Relaxed structures from a DFT study of CO adsorbed on hydroxylated monoclinic HfO2(-111), with 2.3 terminal OH and 2.3 bridging OH per nm²

They can include metastable forms and reference structures, such as a clean host or a free molecule. Learned potentials proposed many of the starting structures, and made any amorphous part.

A slab (CH12Hf36O79), relaxed in r2SCAN+rVV10 with the first 45 atoms held:
128
Lattice="11.8704 0 0 -4.9449 11.0328 0 0 0 28" pbc="T T F"
H 5.751 0.775 5.004
H 0.148 4.439 5
H 6.411 8.122 5.001
O 6.536 0.742 5.556
O 0.933 4.409 5.553
O 7.196 8.091 5.554
H 7.313 2.317 5.789
H 1.708 5.995 5.787
H -3.897 9.674 5.787
O 7.827 3.063 6.194
O 2.221 6.74 6.193
O -3.384 10.418 6.194
O 10.59 0.437 6.717
O 4.985 4.115 6.717
O -0.62 7.793 6.717
O 4.18 0.523 6.891
O -1.425 4.201 6.891
O 4.84 7.878 6.891
O 1.743 1.992 7.309
Hf 9.5 2.307 7.263
O 8.008 5.67 7.308
Hf 3.895 5.984 7.263
O 2.403 9.348 7.307
Hf -1.71 9.662 7.263
Hf 6.26 0.164 7.485
O 8.253 0.694 7.528
Hf 3.756 2.563 7.468
Hf 0.655 3.841 7.484
O 2.648 4.372 7.528
Hf -1.849 6.241 7.467
Hf 6.92 7.519 7.484
O -2.957 8.05 7.527
Hf 4.416 9.918 7.467
Hf 0.508 0.409 7.787
Hf 6.774 4.087 7.787
Hf 1.168 7.764 7.787
O 5.817 2.115 8.188
O 0.213 5.793 8.187
O 6.478 9.47 8.187
O -0.555 2.245 8.378
O 5.71 5.923 8.378
O 0.104 9.6 8.378
O 8.502 3.201 8.729
O 2.897 6.879 8.728
O -2.708 10.556 8.728
O 3.708 2.788 9.427
O -1.913 6.455 9.436
O 4.375 10.134 9.442
O 6.623 0.141 9.797
O 1.005 3.84 9.776
O 7.291 7.524 9.81
O 6.471 3.98 9.938
O 0.862 7.663 9.947
O 0.202 0.289 9.951
Hf 5.497 1.974 10.29
Hf -0.121 5.661 10.293
Hf 6.159 9.333 10.299
Hf -0.268 2.285 10.535
Hf 6.001 5.967 10.541
O 4.219 0.417 10.553
O -1.391 4.081 10.589
O 4.882 7.771 10.566
Hf 0.378 9.643 10.594
O 9.632 1.657 10.708
O 4.037 5.372 10.703
O -1.597 9.036 10.697
Hf -2.689 10.87 10.737
Hf 8.51 3.477 10.754
Hf 2.903 7.186 10.754
Hf 8.354 0.103 11
Hf 2.759 3.814 10.963
Hf -2.835 7.462 11.025
O 1.769 1.828 11.312
O 8.026 5.454 11.357
O 2.421 9.154 11.37
O 7.225 1.94 11.511
O 1.633 5.641 11.494
O -3.966 9.317 11.585
O 4.553 2.993 11.837
O -1.084 6.626 11.85
O 5.197 10.257 11.895
O -0.266 2.578 12.557
O 6.03 6.345 12.573
O 0.38 9.964 12.613
O -2.343 10.967 12.838
O 8.793 3.497 12.916
O 3.235 7.213 12.915
O 2.446 3.697 13.056
O -3.228 7.303 13.14
O 3.091 11.028 13.1
Hf 1.493 1.727 13.46
Hf 7.76 5.352 13.488
Hf 2.095 9.066 13.51
Hf -3.521 9.383 13.748
O 0.241 0.147 13.84
O 5.564 1.395 13.827
Hf 7.561 1.909 13.825
Hf 4.5 3.224 13.794
O 0.019 5.034 13.766
Hf 2.005 5.622 13.793
Hf -1.112 6.827 13.844
Hf 5.175 10.58 13.841
Hf -1.259 3.446 14.039
O 6.506 3.78 14.015
O 0.926 7.44 13.952
Hf 5.021 7.179 14.052
O -1.495 8.809 14.123
O 6.402 8.794 14.143
Hf -0.713 10.835 14.183
O 9.678 1.551 14.429
O 4.081 5.289 14.435
O 3.932 9.023 14.548
O 3.245 1.77 14.572
O 9.511 5.258 14.58
O 0.43 2.685 15.102
O 1.04 10.039 15.144
O 6.627 6.26 15.15
O -2.579 10.406 15.445
H 0.941 3.436 15.494
H 1.555 10.774 15.557
O 1.71 5.058 15.737
H 6.341 5.506 15.679
O 7.331 1.354 15.768
H 1.933 0.119 15.875
H 8.146 1.302 16.274
H 2.509 5.02 16.27
C -0.519 7.075 16.3
O -0.181 7.355 17.332

A slab (CH12Hf36O79), relaxed in r2SCAN+rVV10 with the first 45 atoms held:
128
Lattice="11.8704 0 0 -4.9449 11.0328 0 0 0 28" pbc="T T F"
H 5.751 0.775 5.004
H 0.148 4.439 5
H 6.411 8.122 5.001
O 6.536 0.742 5.556
O 0.933 4.409 5.553
O 7.196 8.091 5.554
H 7.313 2.317 5.789
H 1.708 5.995 5.787
H -3.897 9.674 5.787
O 7.827 3.063 6.194
O 2.221 6.74 6.193
O -3.384 10.418 6.194
O 10.59 0.437 6.717
O 4.985 4.115 6.717
O -0.62 7.793 6.717
O 4.18 0.523 6.891
O -1.425 4.201 6.891
O 4.84 7.878 6.891
O 1.743 1.992 7.309
Hf 9.5 2.307 7.263
O 8.008 5.67 7.308
Hf 3.895 5.984 7.263
O 2.403 9.348 7.307
Hf -1.71 9.662 7.263
Hf 6.26 0.164 7.485
O 8.253 0.694 7.528
Hf 3.756 2.563 7.468
Hf 0.655 3.841 7.484
O 2.648 4.372 7.528
Hf -1.849 6.241 7.467
Hf 6.92 7.519 7.484
O -2.957 8.05 7.527
Hf 4.416 9.918 7.467
Hf 0.508 0.409 7.787
Hf 6.774 4.087 7.787
Hf 1.168 7.764 7.787
O 5.817 2.115 8.188
O 0.213 5.793 8.187
O 6.478 9.47 8.187
O -0.555 2.245 8.378
O 5.71 5.923 8.378
O 0.104 9.6 8.378
O 8.502 3.201 8.729
O 2.897 6.879 8.728
O -2.708 10.556 8.728
O 3.696 2.769 9.437
O -1.904 6.444 9.434
O 4.359 10.123 9.434
O 6.612 0.148 9.79
O 1.013 3.826 9.792
O 7.273 7.503 9.784
O 0.205 0.3 9.939
O 6.471 3.978 9.94
O 0.867 7.653 9.94
Hf 5.482 1.984 10.308
Hf -0.11 5.653 10.297
Hf 6.15 9.332 10.295
Hf -0.265 2.279 10.546
Hf 5.998 5.955 10.545
Hf 0.393 9.633 10.545
O 4.223 0.411 10.618
O -1.379 4.091 10.615
O 4.883 7.769 10.614
O 9.626 1.682 10.677
Hf 8.513 3.495 10.75
O 4.022 5.359 10.683
O -1.585 9.036 10.675
Hf 2.906 7.171 10.752
Hf -2.7 10.849 10.752
Hf 8.36 0.119 10.984
Hf 2.768 3.789 11.003
Hf -2.848 7.475 10.982
O 1.768 1.792 11.362
O 8.037 5.474 11.353
O 2.431 9.149 11.356
O 7.238 1.952 11.506
O 1.634 5.626 11.513
O -3.977 9.303 11.502
O -1.054 6.684 11.848
O 5.208 10.361 11.849
O 4.545 2.993 11.861
O -0.284 2.535 12.579
O 5.993 6.232 12.573
O 0.382 9.889 12.577
O 8.813 3.528 12.916
O 3.196 7.208 12.922
O -2.413 10.868 12.916
O 2.427 3.655 13.108
O -3.177 7.34 13.082
O 3.081 11.016 13.085
Hf 1.464 1.674 13.512
Hf 7.741 5.366 13.501
Hf 2.13 9.039 13.51
O -0.011 5.071 13.745
O 6.255 8.752 13.747
O 5.591 1.392 13.758
Hf 7.589 1.934 13.788
Hf 1.983 5.609 13.806
Hf -1.111 6.89 13.811
Hf -3.622 9.28 13.806
Hf 5.151 10.57 13.811
Hf 4.481 3.206 13.867
O 0.238 0.094 14.009
Hf -1.259 3.469 14.038
O 6.515 3.783 13.954
Hf 5.006 7.153 14.031
O 0.901 7.453 14.007
Hf -0.605 10.819 14.034
O 9.653 1.569 14.408
O 4.054 5.267 14.409
O -1.546 8.922 14.411
O 3.241 1.628 14.576
O -2.343 5.344 14.575
O 3.922 9.024 14.575
O 0.413 2.71 15.103
O 6.677 6.381 15.101
O 1.078 10.072 15.103
H 0.929 3.458 15.505
H 7.194 7.127 15.505
H 1.587 10.822 15.502
O 7.286 1.409 15.741
O 1.692 5.021 15.737
O 7.966 8.683 15.732
H 8.08 1.37 16.281
C 5.1 3.322 16.315
H 2.466 5.014 16.304
H -3.115 8.643 16.277
O 5.397 3.561 17.371

A slab (CH12Hf36O79), relaxed in r2SCAN+rVV10 with the first 45 atoms held:
128
Lattice="11.8704 0 0 -4.9449 11.0328 0 0 0 28" pbc="T T F"
H 5.751 0.775 5.004
H 0.148 4.439 5
H 6.411 8.122 5.001
O 6.536 0.742 5.556
O 0.933 4.409 5.553
O 7.196 8.091 5.554
H 7.313 2.317 5.789
H 1.708 5.995 5.787
H -3.897 9.674 5.787
O 7.827 3.063 6.194
O 2.221 6.74 6.193
O -3.384 10.418 6.194
O 10.59 0.437 6.717
O 4.985 4.115 6.717
O -0.62 7.793 6.717
O 4.18 0.523 6.891
O -1.425 4.201 6.891
O 4.84 7.878 6.891
O 1.743 1.992 7.309
Hf 9.5 2.307 7.263
O 8.008 5.67 7.308
Hf 3.895 5.984 7.263
O 2.403 9.348 7.307
Hf -1.71 9.662 7.263
Hf 6.26 0.164 7.485
O 8.253 0.694 7.528
Hf 3.756 2.563 7.468
Hf 0.655 3.841 7.484
O 2.648 4.372 7.528
Hf -1.849 6.241 7.467
Hf 6.92 7.519 7.484
O -2.957 8.05 7.527
Hf 4.416 9.918 7.467
Hf 0.508 0.409 7.787
Hf 6.774 4.087 7.787
Hf 1.168 7.764 7.787
O 5.817 2.115 8.188
O 0.213 5.793 8.187
O 6.478 9.47 8.187
O -0.555 2.245 8.378
O 5.71 5.923 8.378
O 0.104 9.6 8.378
O 8.502 3.201 8.729
O 2.897 6.879 8.728
O -2.708 10.556 8.728
O 3.696 2.769 9.437
O -1.904 6.444 9.434
O 4.359 10.123 9.434
O 6.612 0.148 9.79
O 1.013 3.826 9.793
O 7.274 7.503 9.784
O 0.205 0.3 9.939
O 6.471 3.978 9.94
O 0.867 7.653 9.94
Hf 5.482 1.984 10.308
Hf -0.11 5.653 10.297
Hf 6.151 9.332 10.295
Hf -0.265 2.279 10.546
Hf 5.998 5.955 10.545
Hf 0.393 9.633 10.545
O 4.223 0.411 10.618
O -1.379 4.092 10.615
O 4.883 7.77 10.613
O 9.626 1.682 10.677
Hf 8.513 3.496 10.75
O 4.022 5.36 10.683
O -1.585 9.036 10.675
Hf 2.906 7.171 10.752
Hf -2.7 10.849 10.752
Hf 8.36 0.119 10.983
Hf 2.768 3.789 11.003
Hf -2.848 7.475 10.982
O 1.768 1.792 11.362
O 8.038 5.474 11.352
O 2.431 9.15 11.356
O 7.238 1.952 11.506
O 1.634 5.626 11.513
O -3.977 9.304 11.502
O -1.054 6.684 11.848
O 5.208 10.361 11.848
O 4.545 2.993 11.861
O -0.283 2.536 12.579
O 5.993 6.232 12.573
O 0.382 9.89 12.577
O 8.813 3.529 12.916
O 3.196 7.209 12.922
O -2.413 10.868 12.916
O 2.427 3.655 13.108
O -3.177 7.34 13.082
O 3.081 11.016 13.085
Hf 1.464 1.674 13.512
Hf 7.741 5.366 13.501
Hf 2.131 9.039 13.51
O -0.01 5.071 13.745
O 6.256 8.752 13.747
O 5.592 1.393 13.758
Hf 7.589 1.934 13.788
Hf 1.983 5.609 13.806
Hf -1.111 6.891 13.811
Hf -3.621 9.281 13.806
Hf 5.152 10.57 13.811
Hf 4.481 3.206 13.867
O 0.238 0.094 14.009
Hf -1.259 3.47 14.038
O 6.515 3.783 13.954
Hf 5.007 7.153 14.031
O 0.902 7.454 14.007
Hf -0.605 10.82 14.034
O 9.654 1.569 14.407
O 4.054 5.267 14.408
O -1.546 8.923 14.411
O 3.241 1.628 14.576
O -2.343 5.344 14.575
O 3.922 9.025 14.575
O 0.414 2.711 15.103
O 6.677 6.382 15.101
O 1.079 10.073 15.104
H 0.93 3.458 15.505
H 7.194 7.128 15.505
H 1.587 10.821 15.503
O 7.288 1.411 15.741
O 1.693 5.021 15.736
O 7.966 8.683 15.732
H 8.083 1.372 16.28
C 5.124 3.345 16.309
H 2.467 5.014 16.303
H -3.115 8.643 16.278
O 5.456 3.608 17.349

A slab (CH12Hf36O79), relaxed in r2SCAN+rVV10 with the first 45 atoms held:
128
Lattice="11.8704 0 0 -4.9449 11.0328 0 0 0 28" pbc="T T F"
H 5.751 0.775 5.004
H 0.148 4.439 5
H 6.411 8.122 5.001
O 6.536 0.742 5.556
O 0.933 4.409 5.553
O 7.196 8.091 5.554
H 7.313 2.317 5.789
H 1.708 5.995 5.787
H -3.897 9.674 5.787
O 7.827 3.063 6.194
O 2.221 6.74 6.193
O -3.384 10.418 6.194
O 10.59 0.437 6.717
O 4.985 4.115 6.717
O -0.62 7.793 6.717
O 4.18 0.523 6.891
O -1.425 4.201 6.891
O 4.84 7.878 6.891
O 1.743 1.992 7.309
Hf 9.5 2.307 7.263
O 8.008 5.67 7.308
Hf 3.895 5.984 7.263
O 2.403 9.348 7.307
Hf -1.71 9.662 7.263
Hf 6.26 0.164 7.485
O 8.253 0.694 7.528
Hf 3.756 2.563 7.468
Hf 0.655 3.841 7.484
O 2.648 4.372 7.528
Hf -1.849 6.241 7.467
Hf 6.92 7.519 7.484
O -2.957 8.05 7.527
Hf 4.416 9.918 7.467
Hf 0.508 0.409 7.787
Hf 6.774 4.087 7.787
Hf 1.168 7.764 7.787
O 5.817 2.115 8.188
O 0.213 5.793 8.187
O 6.478 9.47 8.187
O -0.555 2.245 8.378
O 5.71 5.923 8.378
O 0.104 9.6 8.378
O 8.502 3.201 8.729
O 2.897 6.879 8.728
O -2.708 10.556 8.728
O 3.699 2.766 9.436
O -1.906 6.442 9.434
O 4.358 10.121 9.434
O 6.614 0.148 9.788
O 1.008 3.826 9.789
O 7.273 7.501 9.787
O 0.205 0.301 9.939
O 6.471 3.977 9.939
O 0.866 7.654 9.938
Hf 5.492 1.978 10.297
Hf -0.113 5.654 10.295
Hf 6.151 9.332 10.295
Hf 5.997 5.953 10.546
Hf 0.393 9.631 10.547
O 4.226 0.413 10.62
Hf -0.269 2.278 10.557
O -1.38 4.09 10.617
O 4.885 7.767 10.618
O 9.626 1.681 10.681
O 4.019 5.359 10.676
O -1.584 9.037 10.676
Hf 8.514 3.494 10.754
Hf 2.906 7.171 10.752
Hf -2.699 10.851 10.751
Hf 8.361 0.117 10.986
Hf 2.755 3.797 10.987
Hf -2.849 7.475 10.982
O 1.769 1.795 11.356
O 8.036 5.469 11.357
O 2.431 9.146 11.357
O 7.239 1.952 11.506
O 1.629 5.628 11.508
O -3.974 9.309 11.498
O 4.553 3.007 11.847
O -1.052 6.683 11.845
O 5.21 10.36 11.844
O -0.283 2.543 12.591
O 5.984 6.209 12.577
O 0.382 9.886 12.578
O 8.814 3.524 12.935
O 3.198 7.198 12.924
O -2.404 10.876 12.92
O 2.429 3.66 13.084
O -3.182 7.344 13.074
O 3.082 11.009 13.082
Hf 1.472 1.679 13.508
Hf 7.736 5.36 13.509
Hf 2.132 9.033 13.513
O 5.601 1.391 13.743
O 6.257 8.742 13.738
Hf 7.596 1.924 13.802
Hf 4.498 3.21 13.81
O -0.012 5.067 13.766
Hf 1.985 5.601 13.81
Hf -1.111 6.895 13.806
Hf -3.62 9.282 13.802
Hf 5.155 10.562 13.807
O 0.243 0.091 13.999
O 6.512 3.771 14.005
Hf 5.007 7.143 14.037
O 0.905 7.448 14.007
Hf -0.597 10.822 14.036
Hf -1.259 3.466 14.076
O 9.667 1.548 14.399
O 4.058 5.243 14.411
O -1.547 8.924 14.409
O 3.269 1.661 14.569
O -2.349 5.368 14.559
O 3.924 9.016 14.575
O 0.457 2.699 15.092
O 6.685 6.39 15.1
O 1.08 10.068 15.1
H 0.967 3.448 15.497
H 7.2 7.142 15.498
H 1.595 10.818 15.5
O 7.316 1.341 15.735
O 1.705 5.01 15.743
O 7.964 8.692 15.73
H 8.118 1.268 16.258
H 2.502 4.973 16.279
H -3.117 8.655 16.276
O 10.085 3.568 16.667
C 10.029 3.749 17.78
